Relaxed point defects in Al2ZnSiPt2 (P-4m2)

Each is one defect in a periodic cell, named by the atoms that it adds and removes. Nearby atoms may have rearranged, and its site needn't be the most stable one. Unless it was free, the lattice is the bulk crystal's, which may come from another functional.

One interstitial He atom (Al16HePt16Si8Zn8), relaxed in r2SCAN with the lattice free:
49
Lattice="8.4547 0 5.7584 8.4547 0 -5.7584 0 8.2569 -5.7584" pbc="T T T"
Si 8.433 4.152 -8.623
Al 8.437 4.148 -5.822
Al 6.323 6.209 -5.766
Al 10.551 6.212 -5.76
Al 14.78 6.209 -5.766
Pt 8.441 2.084 -4.341
Pt 12.661 2.084 -4.341
Pt 4.207 6.205 -4.341
Pt 8.433 6.206 -4.325
Pt 12.67 6.206 -4.325
Zn 6.334 2.08 -2.951
Zn 6.314 6.21 -2.951
Zn 10.551 6.191 -2.957
Zn 14.789 6.21 -2.951
Si 4.221 0.016 -2.867
Zn 10.551 2.097 -2.939
Si 8.433 4.138 -2.865
Si 12.67 4.138 -2.865
Si 4.215 4.152 -2.865
Zn 2.097 6.192 -2.939
Si 8.417 0.016 -2.845
Si 12.686 0.016 -2.845
Pt 6.331 0.016 -1.487
Pt 10.551 0.016 -1.473
Pt 6.324 4.145 -1.487
Pt 10.551 4.136 -1.488
Pt 14.779 4.145 -1.487
Pt 2.097 4.153 -1.488
Al 4.224 0.016 -0.088
Al 8.439 0.016 -0.053
Al 12.664 0.016 -0.053
Al 4.212 4.148 -0.064
Al 8.437 4.141 -0.064
Al 12.666 4.141 -0.064
Al 2.097 2.103 -0.04
Al 6.323 2.081 -0.008
Al 10.551 2.077 -0.001
Al 14.78 2.081 -0.008
Al 10.551 6.187 -0.04
He 2.097 0.016 1.41
Pt 8.433 2.083 1.433
Pt 12.67 2.083 1.433
Pt 8.441 6.205 1.417
Zn 6.314 2.08 2.807
Zn 10.551 2.099 2.802
Si 8.427 0.016 2.891
Pt 10.551 0.016 4.232
Pt 6.317 0.016 4.272
Al 8.424 0.016 5.67
